Al2MoO6 (P-31m)

This crystal was built from In2MoO6 (P-31m; itself a randomly generated crystal) by replacing In by Al.

Method
We optimised the atoms and lattice with plane-wave PBEsol in VASP, keeping the symmetry. We then ran the hybrid HSE06@PBE (GPAW) and r2SCAN (GPAW) on the result. For comparison we relaxed it with the machine-learned potential PET-OMat-S.

Computing times, on virtual CPUs of a shared server
Method | k-points | One run
PBEsol (VASP) | 5×5×6 | not given
r2SCAN (GPAW) | 5×5×6 | 2.7 min on 2 CPUs
HSE06@PBE (GPAW) | 3×3×3 | 67 s on 2 CPUs
PET-OMat-S | n/a | under 1 s on 1 CPU
One run is the wall time to compute the 9-atom cell from scratch, at fixed geometry with those k-points, plus any analysis of its bands, orbitals and charges, which differs between methods.

The HSE06@PBE k-mesh misses a band edge, which was reached by a step of 0.11 eV along the PBEsol bands. In PBEsol, the conduction edge lies off the points of symmetry and was only roughly located, which at times puts the electron mass 10% or more off.

Properties
Property | Method and value
Band gap (eV) | PBEsol gives 1.68, HSE06@PBE gives 3.38, r2SCAN gives 1.93
Formation energy (eV/atom) | PBEsol gives −2.590
Volume per atom (Å³) | PBEsol gives 9.31, PET-OMat-S gives 9.55
Mean static permittivity | PBEsol gives 29.9
Bulk modulus (GPa) | PBEsol gives 249, PET-OMat-S gives 227
Harmonic-mean electron mass (m_e) | PBEsol gives 1.642
Harmonic-mean hole mass (m_e) | PBEsol gives 0.77

In PBEsol the gap is indirect; the valence edge is mainly O p; the conduction edge is mainly Mo d.

Stability
At 0 K, PBEsol finds no imaginary vibration at the zone centre.

Structure
The crystal is trigonal (P-31m). Its primitive cell in extended XYZ format, in Å:
9
Lattice="4.7658 0 0 -2.3829 4.1273 0 0 0 4.2597" pbc="T T T"
O 1.574 0 1.104
O -0.787 1.363 1.104
O 3.192 0 3.155
O -1.596 2.764 3.155
O 0.787 1.363 3.155
O 1.596 2.764 1.104
Mo 0 0 0
Al 2.383 1.376 2.13
Al 0 2.752 2.13

Al has 6 O at 1.90 Å; Mo has 6 O at 1.92 Å.